Relaxed structures from a DFT study of an O vacancy near the interface of SiO2 on Si(001) (model 2)

They can include metastable forms and reference structures, such as a clean host or a free molecule. Learned potentials proposed many of the starting structures, and made any amorphous part.

A reaction's end (H8O84Si167), relaxed in r2SCAN:
259
Lattice="12.1738 0 0 0 12.1738 0 0.0833 -0.0539 29.9199" pbc="T T T"
H 12.123 8.162 0.046
Si 9.058 6.944 0.215
Si 7.016 10.74 0.543
Si 4.092 5.251 0.671
O 7.846 7.93 0.675
Si 0.926 0.4 0.828
O 8.598 5.571 0.939
H 3.523 1.229 1.141
Si 10.047 2.999 1.092
O 3.877 6.806 1.062
Si 11.163 7.747 1.086
O 2.043 11.421 1.149
Si 4.91 1.758 1.227
Si 0.01 4.088 1.211
Si 10.902 11.634 1.265
O 2.991 9.101 1.891
Si 7.314 8.841 1.95
Si 6.147 0.051 2.217
Si 8.732 4.585 2.241
Si 1.13 2.334 2.296
Si 4.734 3.761 2.371
Si 3.545 7.651 2.42
Si 9.92 1.144 2.487
Si 12.056 6.06 2.458
Si 10.998 9.645 2.466
Si 2.515 10.564 2.461
Si 6.736 4.272 3.54
Si 5.59 8 3.516
Si 7.93 0.657 3.641
Si 9.037 9.185 3.625
Si 4.356 11.496 3.621
Si 2.956 3.004 3.681
Si 1.797 6.672 3.702
Si 10.278 5.455 3.823
Si 0.639 10.219 3.832
Si 11.648 1.811 3.877
Si 6.135 6.127 4.903
Si 3.682 1.165 4.979
Si 7.313 2.477 4.994
Si 9.647 7.347 5.048
Si 4.946 9.715 5.023
Si 8.501 10.992 5.023
Si 2.397 4.838 5.053
Si 0.055 12.106 5.132
Si 10.979 3.656 5.162
Si 1.23 8.427 5.17
Si 4.297 5.48 6.313
Si 1.902 0.563 6.423
Si 5.493 1.83 6.354
Si 9.119 3.035 6.428
Si 7.865 6.704 6.408
Si 11.511 7.886 6.437
Si 3.111 9.092 6.407
Si 6.713 10.36 6.41
Si 10.345 11.539 6.409
Si 0.626 4.271 6.49
Si 6.107 0.014 7.743
Si 4.893 3.661 7.721
Si 9.752 1.196 7.765
Si 1.263 2.401 7.776
Si 8.512 4.875 7.767
Si 12.157 6.091 7.824
Si 3.692 7.272 7.751
Si 7.293 8.533 7.773
Si 10.952 9.728 7.788
Si 2.495 10.92 7.779
Si 7.935 0.589 9.113
Si 11.599 1.78 9.122
Si 3.081 3.042 9.122
Si 6.701 4.251 9.129
Si 1.849 6.717 9.131
Si 5.48 7.918 9.136
Si 9.123 9.123 9.132
Si 0.638 10.329 9.123
Si 4.303 11.576 9.125
Si 10.331 5.464 9.156
Si 3.683 1.21 10.499
Si 7.306 2.394 10.47
Si 10.96 3.604 10.464
Si 2.465 4.88 10.468
Si 6.12 6.102 10.481
Si 9.744 7.319 10.496
Si 1.246 8.536 10.524
Si 4.886 9.76 10.492
Si 8.547 10.955 10.494
Si 0.042 12.135 10.514
Si 9.138 2.96 11.815
Si 0.617 4.257 11.787
Si 4.302 5.49 11.829
Si 6.712 10.378 11.837
Si 1.875 0.575 11.882
Si 5.502 1.798 11.872
Si 7.933 6.726 11.86
Si 11.559 7.936 11.866
Si 3.071 9.193 11.881
Si 10.388 11.509 11.876
Si 1.255 2.454 13.141
Si 8.529 4.819 13.103
Si 12.144 6.067 13.142
Si 9.747 1.143 13.216
Si 4.932 3.663 13.187
Si 3.727 7.344 13.159
Si 7.376 8.612 13.207
Si 11.002 9.725 13.33
Si 6.053 12.132 13.264
Si 2.459 10.96 13.358
Si 1.826 6.754 14.378
Si 11.616 1.827 14.476
Si 3.088 3.063 14.486
Si 6.783 4.239 14.546
Si 10.304 5.392 14.485
Si 5.569 7.98 14.528
Si 7.901 0.51 14.58
Si 9.146 9.168 14.703
Si 0.623 10.366 14.766
Si 4.291 11.534 14.766
Si 2.548 4.997 15.69
Si 6.401 6.196 15.805
Si 9.448 7.11 15.845
Si 7.481 2.408 15.865
Si 10.954 3.579 15.865
Si 12.172 0.159 16.018
Si 3.677 1.336 15.959
Si 1.197 8.374 15.967
Si 4.896 9.597 16.134
Si 8.512 10.992 16.154
O 7.94 6.576 16.491
Si 0.621 4.514 16.981
Si 4.26 6.067 16.983
Si 11.522 7.328 17.113
Si 10.121 0.275 17.238
Si 5.604 2.03 17.162
Si 1.807 0.933 17.346
Si 9.343 2.582 17.346
Si 3.247 8.241 17.29
O 12.162 5.908 17.626
Si 6.774 10.018 17.575
O 5.529 3.441 17.993
H 8.773 5.261 17.982
H 2.192 11.977 18.23
O 5.858 0.873 18.26
Si 1.569 3.043 18.509
O 11.307 8.183 18.476
Si 4.403 4.433 18.614
O 3.09 3.525 18.851
O 9.172 5.155 18.864
O 3.034 8.503 18.905
Si 5.987 11.659 19.053
O 9.779 10.184 19.275
H 8.964 5.979 19.36
Si 7.306 8.456 19.38
Si 10.443 11.667 19.399
O 6.305 7.166 19.526
O 8.856 7.821 19.473
Si 10.253 8.685 19.566
O 4.518 11.308 19.655
Si 8.963 3.426 19.785
O 0.835 3.124 19.948
O 12.013 11.579 19.857
O 4.927 4.963 20.048
O 7.948 2.155 20.069
O 7.021 11.878 20.287
O 10.445 3.045 20.355
Si 2.955 8.302 20.512
O 9.62 0.207 20.598
H 7.129 9.273 20.603
Si 5.424 6.37 20.661
O 2.28 0.024 20.777
Si 8.111 0.755 20.861
O 1.467 7.816 20.931
Si 11.881 2.831 21.049
O 8.338 4.435 20.99
O 4.122 7.278 21.018
O 11.031 8.676 20.964
Si 3.599 11.257 20.982
Si 0.695 12.115 21.14
O 3.166 9.724 21.232
O 12.207 1.342 21.594
Si 12.229 7.89 21.722
O 11.67 6.38 21.823
O 6.367 5.95 21.913
O 4.487 11.712 22.241
H 7.94 0.876 22.31
O 11.994 3.81 22.317
Si 7.387 4.714 22.266
O 0.622 11.074 22.35
O 6.588 3.358 22.693
Si 11.921 5.272 22.963
O 0.184 8.648 23.156
O 8.237 5.154 23.584
Si 12.22 10.215 23.57
O 1.133 5.68 23.668
Si 4.569 0.003 23.779
O 4.964 1.56 23.754
O 10.686 10.685 23.797
Si 6.124 2.624 24.064
O 10.785 5.379 24.09
O 3.118 11.929 24.451
Si 9.41 4.774 24.637
O 5.681 11.377 24.62
O 9.589 3.163 24.741
O 7.348 1.853 24.811
O 8.179 10.642 24.769
O 5.585 6.348 24.942
O 0.944 10.491 24.897
O 5.503 3.742 25.042
O 3.222 5.186 24.989
O 6.31 8.864 24.959
Si 9.706 11.075 25.025
O 9.672 0.519 25.215
Si 1.634 5.36 25.159
Si 6.703 10.381 25.35
Si 8.85 1.902 25.43
Si 4.733 5.077 25.473
Si 2.372 10.972 25.509
O 0.958 3.946 25.612
Si 6.024 7.584 25.883
O 3.303 9.698 25.875
O 9.158 5.428 26.096
O 1.256 6.601 26.142
O 10.268 10.169 26.238
O 2.912 2.426 26.517
O 7.344 7.223 26.741
O 0.445 1.526 26.819
Si 1.38 2.876 26.76
O 4.827 7.883 26.926
O 2.145 11.727 26.917
O 8.769 2.207 27.014
O 6.645 10.53 26.982
H 3.623 2.591 27.146
O 4.714 5.128 27.091
Si 8.244 6.004 27.295
Si 3.706 8.977 27.278
Si 1.063 7.402 27.544
O 11.988 8.474 27.468
Si 11.106 9.851 27.57
Si 0.886 0.206 27.683
O 7.282 4.786 27.781
O 2.392 8.27 27.901
O 11.991 11.182 27.856
O 5.401 2.892 28.077
O 1.176 3.649 28.149
Si 5.741 4.485 28.145
O 5.463 0.271 28.278
O 4.394 10.024 28.322
Si 5.804 10.846 28.362
O 9.281 0.135 28.498
Si 8.864 1.702 28.529
O 9.128 6.579 28.53
O 0.887 6.243 28.682
O 9.994 9.764 28.772
Si 5.841 1.654 29.042
O 1.25 0.729 29.175
O 7.437 1.792 29.278
Si 1.294 4.77 29.284
O 9.853 2.635 29.403
O 5.46 5.114 29.597
Si 9.384 11.077 29.588
O 2.854 4.74 29.771

A reaction's end (H8O84Si167), relaxed in r2SCAN:
259
Lattice="12.1738 0 0 0 12.1738 0 0.0833 -0.0539 29.9199" pbc="T T T"
H 12.098 8.166 0.044
Si 9.033 6.95 0.231
Si 7.005 10.746 0.557
Si 4.095 5.247 0.689
O 7.821 7.931 0.694
Si 0.933 0.408 0.826
O 8.585 5.57 0.944
H 3.517 1.226 1.149
Si 10.043 2.999 1.092
O 3.883 6.808 1.057
Si 11.147 7.747 1.088
O 2.043 11.42 1.141
Si 4.902 1.759 1.226
Si 0.007 4.079 1.218
Si 10.902 11.64 1.253
O 2.993 9.103 1.88
Si 7.302 8.85 1.966
Si 6.144 0.06 2.22
Si 8.727 4.581 2.242
Si 1.13 2.331 2.302
Si 4.732 3.756 2.38
Si 3.545 7.653 2.412
Si 9.92 1.143 2.484
Si 12.05 6.059 2.451
Si 10.994 9.651 2.456
Si 2.515 10.564 2.452
Si 6.736 4.267 3.538
Si 5.585 8.001 3.514
Si 7.931 0.66 3.636
Si 9.037 9.189 3.62
Si 4.354 11.497 3.614
Si 2.954 3 3.683
Si 1.796 6.67 3.688
Si 10.276 5.454 3.817
Si 0.638 10.219 3.818
Si 11.646 1.81 3.875
Si 6.136 6.124 4.893
Si 3.685 1.163 4.973
Si 7.317 2.477 4.99
Si 2.397 4.84 5.043
Si 9.646 7.348 5.035
Si 4.945 9.717 5.013
Si 8.504 10.994 5.012
Si 0.06 12.104 5.121
Si 10.98 3.656 5.155
Si 1.23 8.426 5.152
Si 5.498 1.828 6.344
Si 4.299 5.477 6.298
Si 1.906 0.563 6.409
Si 9.122 3.035 6.422
Si 7.866 6.7 6.394
Si 11.512 7.885 6.417
Si 3.111 9.091 6.388
Si 6.719 10.357 6.392
Si 10.35 11.54 6.393
Si 0.627 4.272 6.479
Si 6.121 0.009 7.721
Si 9.762 1.194 7.75
Si 4.899 3.661 7.705
Si 3.693 7.272 7.729
Si 1.27 2.401 7.759
Si 8.514 4.877 7.758
Si 12.156 6.094 7.805
Si 7.293 8.528 7.752
Si 10.956 9.727 7.763
Si 2.503 10.919 7.755
Si 7.946 0.581 9.092
Si 11.608 1.779 9.105
Si 3.09 3.039 9.101
Si 6.703 4.254 9.116
Si 10.336 5.466 9.142
Si 1.849 6.721 9.102
Si 5.479 7.915 9.113
Si 9.127 9.115 9.1
Si 0.645 10.333 9.088
Si 4.322 11.561 9.094
Si 7.321 2.39 10.44
Si 10.973 3.606 10.444
Si 2.467 4.885 10.432
Si 3.708 1.193 10.455
Si 6.116 6.109 10.465
Si 9.75 7.325 10.474
Si 1.254 8.548 10.485
Si 4.892 9.751 10.473
Si 8.551 10.938 10.463
Si 0.052 12.129 10.485
Si 1.91 0.546 11.83
Si 5.52 1.787 11.831
Si 9.149 2.962 11.787
Si 0.635 4.258 11.762
Si 4.285 5.504 11.803
Si 7.934 6.743 11.833
Si 11.576 7.957 11.825
Si 6.724 10.359 11.814
Si 10.393 11.485 11.834
Si 3.069 9.191 11.856
Si 1.319 2.429 13.065
Si 4.936 3.663 13.119
Si 8.535 4.835 13.056
Si 12.17 6.097 13.09
Si 9.751 1.119 13.155
Si 3.705 7.354 13.151
Si 7.387 8.611 13.212
Si 6.06 12.117 13.223
Si 11.01 9.723 13.314
Si 2.455 10.944 13.345
Si 11.685 1.732 14.339
Si 3.131 3.039 14.445
Si 10.323 5.449 14.4
Si 1.812 6.762 14.395
Si 7.908 0.493 14.534
Si 6.758 4.285 14.469
Si 5.55 7.989 14.507
Si 9.173 9.166 14.708
Si 4.302 11.517 14.729
Si 0.622 10.341 14.774
Si 11.103 3.576 15.571
Si 2.606 4.977 15.639
Si 7.426 2.433 15.732
Si 6.38 6.212 15.783
Si 3.706 1.307 15.93
Si 9.436 7.094 15.857
Si 12.186 0.156 15.999
Si 1.147 8.352 16.025
Si 4.891 9.605 16.12
Si 8.544 11.019 16.148
O 7.899 6.637 16.411
Si 9.432 2.703 16.916
Si 0.692 4.396 16.86
Si 4.253 6.065 16.987
Si 5.616 2.037 17.136
Si 10.127 0.372 17.224
Si 11.483 7.187 17.171
Si 1.853 0.885 17.332
Si 3.236 8.245 17.286
O 12.191 5.756 17.479
Si 6.777 10.056 17.548
O 5.426 3.428 17.971
O 9.305 3.849 18.115
H 2.249 11.902 18.178
O 6.016 0.949 18.263
H 8.414 4.035 18.426
Si 1.54 2.975 18.487
Si 4.338 4.435 18.638
O 11.239 7.67 18.696
O 10.405 10.11 18.805
O 3.046 8.524 18.901
O 2.992 3.583 18.962
Si 6.074 11.717 19.039
Si 10.64 11.638 19.309
Si 7.234 8.545 19.402
O 6.346 7.167 19.499
Si 10.35 8.684 19.548
H 8.038 2.451 19.637
O 8.814 8.187 19.631
O 4.6 11.417 19.656
O 0.595 2.991 19.804
O 12.178 11.837 19.833
O 4.967 4.956 20.039
O 7.106 11.917 20.266
Si 3.002 8.331 20.511
Si 5.459 6.378 20.627
H 6.801 9.338 20.581
O 9.697 11.861 20.61
O 10.347 2.616 20.673
O 2.41 0.05 20.871
Si 8.751 2.711 20.888
O 4.145 7.268 20.987
O 1.512 7.906 20.979
O 11.102 8.841 20.964
Si 3.729 11.283 21.006
Si 11.888 2.742 21.124
Si 0.824 -0.008 21.203
O 3.306 9.745 21.214
Si 8.279 12.126 21.35
O 8.35 4.183 21.449
Si 0.073 7.978 21.726
O 0.271 1.384 21.805
O 11.665 6.477 21.793
O 8.299 1.496 21.887
O 6.406 6.002 21.897
O 12.019 3.909 22.21
O 0.637 11.028 22.312
O 4.638 11.696 22.271
Si 7.252 4.757 22.508
H 8.093 11.217 22.472
O 6.302 3.497 22.865
Si 11.859 5.338 22.909
O 0.164 8.666 23.198
Si 12.208 10.24 23.572
O 1.028 5.716 23.71
Si 4.596 -0.034 23.82
O 10.678 10.739 23.792
O 4.878 1.544 23.863
O 8.031 5.215 23.855
O 10.641 5.391 23.953
Si 5.987 2.644 24.204
O 3.127 11.827 24.413
O 9.538 3.176 24.727
Si 9.359 4.79 24.693
O 5.718 11.389 24.691
O 7.275 1.902 24.86
O 0.915 10.521 24.908
O 8.196 10.554 24.853
O 5.469 6.325 24.981
O 6.257 8.847 24.963
Si 9.703 11.082 25.041
O 3.117 5.175 25.053
O 9.591 0.526 25.194
O 5.365 3.699 25.246
Si 1.528 5.366 25.191
Si 8.795 1.92 25.43
Si 6.702 10.338 25.4
Si 2.356 10.951 25.518
O 0.837 3.952 25.631
Si 4.616 5.078 25.57
Si 5.987 7.561 25.888
O 3.257 9.668 25.919
O 9.251 5.408 26.186
O 1.177 6.604 26.182
O 10.335 10.214 26.243
O 2.842 2.445 26.454
O 7.351 7.187 26.668
O 0.394 1.525 26.847
Si 1.316 2.881 26.758
O 2.142 11.761 26.898
O 8.767 2.224 27.015
O 4.844 7.899 26.98
O 6.631 10.473 27.03
H 3.556 2.557 27.091
O 4.628 5.178 27.187
Si 8.237 5.996 27.301
Si 3.692 8.965 27.322
O 11.982 8.483 27.515
Si 1.041 7.397 27.59
Si 11.117 9.866 27.599
Si 0.889 0.215 27.698
O 7.239 4.792 27.751
O 2.39 8.236 27.942
O 12.02 11.176 27.918
O 5.369 2.897 28.082
O 1.184 3.653 28.155
Si 5.707 4.49 28.164
O 5.466 0.268 28.273
O 4.361 10.035 28.355
Si 5.784 10.838 28.392
O 9.262 0.145 28.496
Si 8.851 1.714 28.529
O 9.077 6.601 28.547
O 0.873 6.235 28.724
O 9.972 9.778 28.768
Si 5.826 1.658 29.037
O 1.278 0.751 29.18
O 7.422 1.812 29.271
Si 1.297 4.76 29.304
O 9.845 2.642 29.404
O 5.48 5.092 29.638
Si 9.367 11.09 29.589
O 2.858 4.732 29.789

A reaction's end (H8O84Si167), relaxed in r2SCAN:
259
Lattice="12.1738 0 0 0 12.1738 0 0.0833 -0.0539 29.9199" pbc="T T T"
H 12.132 8.172 0.052
Si 9.067 6.941 0.195
Si 7.023 10.742 0.545
Si 4.096 5.252 0.666
O 7.857 7.932 0.656
Si 0.927 0.405 0.826
O 8.602 5.574 0.928
H 3.523 1.23 1.136
Si 10.05 3.004 1.09
O 3.87 6.804 1.062
Si 11.165 7.751 1.082
O 2.042 11.424 1.149
Si 4.91 1.758 1.227
Si 0.013 4.093 1.214
Si 10.904 11.639 1.266
Si 7.32 8.835 1.938
O 2.988 9.103 1.892
Si 6.146 0.051 2.219
Si 8.731 4.592 2.234
Si 1.129 2.337 2.299
Si 4.734 3.763 2.369
Si 3.542 7.652 2.419
Si 9.917 1.149 2.487
Si 12.053 6.066 2.459
Si 10.995 9.648 2.466
Si 2.512 10.566 2.461
Si 6.735 4.277 3.538
Si 5.59 8.001 3.511
Si 7.927 0.662 3.643
Si 9.033 9.185 3.623
Si 4.352 11.499 3.623
Si 2.955 3.009 3.683
Si 1.794 6.677 3.706
Si 10.274 5.46 3.822
Si 0.635 10.223 3.833
Si 11.644 1.815 3.879
Si 6.13 6.129 4.904
Si 3.677 1.169 4.982
Si 7.308 2.482 4.995
Si 4.941 9.716 5.023
Si 8.494 10.993 5.022
Si 2.393 4.842 5.057
Si 9.642 7.35 5.051
Si 0.049 12.109 5.135
Si 10.973 3.66 5.163
Si 1.224 8.431 5.174
Si 4.291 5.485 6.318
Si 1.895 0.568 6.426
Si 5.487 1.837 6.358
Si 9.113 3.039 6.431
Si 7.858 6.708 6.412
Si 11.504 7.891 6.442
Si 3.106 9.097 6.412
Si 6.706 10.365 6.413
Si 10.336 11.543 6.411
Si 0.619 4.275 6.493
Si 6.099 0.02 7.748
Si 4.884 3.666 7.728
Si 9.741 1.2 7.769
Si 1.254 2.405 7.781
Si 8.503 4.879 7.773
Si 12.148 6.094 7.829
Si 3.684 7.278 7.758
Si 7.283 8.537 7.778
Si 10.941 9.732 7.791
Si 2.487 10.925 7.784
Si 7.924 0.594 9.122
Si 11.588 1.785 9.128
Si 3.071 3.045 9.13
Si 6.692 4.257 9.137
Si 1.839 6.72 9.137
Si 5.47 7.927 9.146
Si 9.111 9.127 9.138
Si 0.625 10.337 9.127
Si 4.295 11.584 9.133
Si 10.321 5.469 9.163
Si 3.671 1.214 10.512
Si 7.294 2.4 10.481
Si 10.946 3.608 10.473
Si 2.452 4.882 10.477
Si 6.109 6.109 10.489
Si 9.729 7.323 10.504
Si 1.23 8.541 10.523
Si 4.878 9.772 10.504
Si 8.534 10.957 10.501
Si 0.029 12.142 10.522
Si 9.124 2.969 11.829
Si 0.601 4.261 11.798
Si 4.29 5.492 11.836
Si 1.86 0.578 11.897
Si 5.49 1.805 11.887
Si 7.918 6.736 11.873
Si 11.547 7.943 11.87
Si 3.051 9.203 11.879
Si 6.704 10.388 11.856
Si 10.372 11.515 11.882
Si 8.507 4.828 13.118
Si 12.122 6.073 13.15
Si 3.707 7.354 13.149
Si 9.722 1.145 13.226
Si 1.237 2.458 13.156
Si 4.922 3.67 13.205
Si 7.36 8.619 13.228
Si 10.989 9.733 13.334
Si 6.047 12.145 13.287
Si 2.439 10.956 13.372
Si 1.812 6.759 14.372
Si 11.592 1.815 14.483
Si 3.074 3.063 14.499
Si 10.278 5.414 14.5
Si 5.533 7.982 14.527
Si 7.888 0.538 14.621
Si 6.768 4.253 14.576
Si 9.142 9.189 14.714
Si 0.6 10.363 14.787
Si 4.279 11.522 14.771
Si 2.546 5.013 15.691
Si 10.927 3.581 15.849
Si 6.373 6.217 15.818
Si 7.463 2.439 15.924
Si 9.411 7.132 15.866
Si 12.147 0.161 16.042
Si 3.666 1.32 15.956
Si 1.19 8.36 15.98
Si 4.886 9.59 16.146
Si 8.508 11.009 16.177
O 7.885 6.672 16.459
Si 0.614 4.483 16.933
Si 4.242 6.058 17.018
Si 11.505 7.313 17.112
Si 5.572 2.002 17.189
Si 10.103 0.312 17.284
Si 1.806 0.92 17.349
Si 3.236 8.237 17.313
Si 9.342 2.641 17.401
O 12.055 5.831 17.63
Si 6.783 9.983 17.576
O 5.402 3.379 18.046
H 2.189 11.968 18.239
O 5.864 0.825 18.254
Si 1.508 3.019 18.494
O 11.363 8.092 18.53
Si 4.325 4.418 18.661
H 10.688 5.226 18.718
O 3.01 8.512 18.923
O 2.968 3.585 18.96
Si 6 11.615 19.055
O 9.866 10.153 19.192
O 9.954 5.077 19.348
O 8.893 7.789 19.446
Si 7.337 8.405 19.368
Si 10.465 11.651 19.422
H 9.455 5.901 19.486
O 6.3 7.148 19.526
Si 10.282 8.658 19.565
O 4.531 11.264 19.657
O 0.602 3.042 19.833
Si 9.028 3.347 19.859
O 12.039 11.62 19.875
O 7.99 2.06 20.056
O 4.897 4.953 20.072
O 7.023 11.819 20.296
Si 2.95 8.3 20.531
H 7.185 9.231 20.588
O 9.617 0.071 20.665
O 10.34 2.828 20.689
Si 5.415 6.361 20.661
O 2.32 -0.001 20.788
O 8.19 4.429 20.826
Si 8.123 0.681 20.883
O 4.113 7.268 21.018
O 1.461 7.831 20.959
O 11.023 8.681 20.986
Si 3.635 11.232 20.996
Si 11.878 2.759 21.134
Si 0.742 12.089 21.168
O 3.193 9.707 21.267
O 0.154 1.317 21.704
Si 12.22 7.892 21.746
O 11.675 6.376 21.831
O 6.348 5.944 21.921
Si 7.368 4.693 22.199
O 4.529 11.701 22.247
H 7.924 0.821 22.328
O 12.132 3.822 22.308
O 0.655 11.002 22.335
O 6.598 3.336 22.672
Si 11.967 5.272 22.964
O 0.158 8.625 23.194
O 8.304 5.117 23.465
Si 12.227 10.2 23.582
O 1.157 5.727 23.682
Si 4.583 0.003 23.783
O 4.962 1.564 23.756
O 10.703 10.707 23.797
Si 6.132 2.62 24.051
O 10.821 5.335 24.085
O 3.127 11.92 24.442
Si 9.418 4.76 24.59
O 5.693 11.392 24.642
O 9.587 3.153 24.736
O 7.348 1.845 24.806
O 8.191 10.641 24.766
O 5.62 6.352 24.948
O 0.952 10.49 24.904
O 5.526 3.752 25.023
O 3.249 5.204 24.979
O 6.314 8.875 24.965
Si 9.716 11.078 25.025
O 9.675 0.519 25.23
Si 1.664 5.38 25.164
Si 8.847 1.899 25.432
Si 6.718 10.388 25.357
Si 4.758 5.084 25.465
Si 2.381 10.974 25.51
O 0.989 3.96 25.605
Si 6.035 7.595 25.89
O 3.31 9.701 25.882
O 9.117 5.443 26.03
O 1.288 6.609 26.162
O 10.28 10.163 26.231
O 2.928 2.438 26.537
O 0.46 1.539 26.812
Si 1.393 2.89 26.76
O 7.351 7.246 26.759
O 4.828 7.882 26.926
O 2.156 11.738 26.914
O 8.762 2.212 27.015
O 6.668 10.534 26.989
O 4.728 5.126 27.084
H 3.638 2.614 27.165
Si 8.251 6.008 27.272
Si 3.716 8.983 27.285
O 12.003 8.483 27.473
Si 1.079 7.412 27.558
Si 11.118 9.858 27.567
Si 0.896 0.217 27.678
O 7.293 4.792 27.772
O 11.998 11.194 27.845
O 2.405 8.284 27.921
O 5.415 2.897 28.079
O 1.164 3.664 28.145
Si 5.754 4.49 28.142
O 5.479 0.276 28.277
O 4.412 10.029 28.322
Si 5.821 10.852 28.364
O 9.285 0.141 28.496
Si 8.868 1.707 28.53
O 9.15 6.564 28.509
O 0.896 6.255 28.697
O 10.005 9.772 28.769
Si 5.85 1.658 29.045
O 1.253 0.736 29.174
O 7.446 1.798 29.289
Si 1.298 4.776 29.287
O 9.861 2.641 29.4
O 5.466 5.121 29.593
Si 9.391 11.083 29.586
O 2.862 4.734 29.763
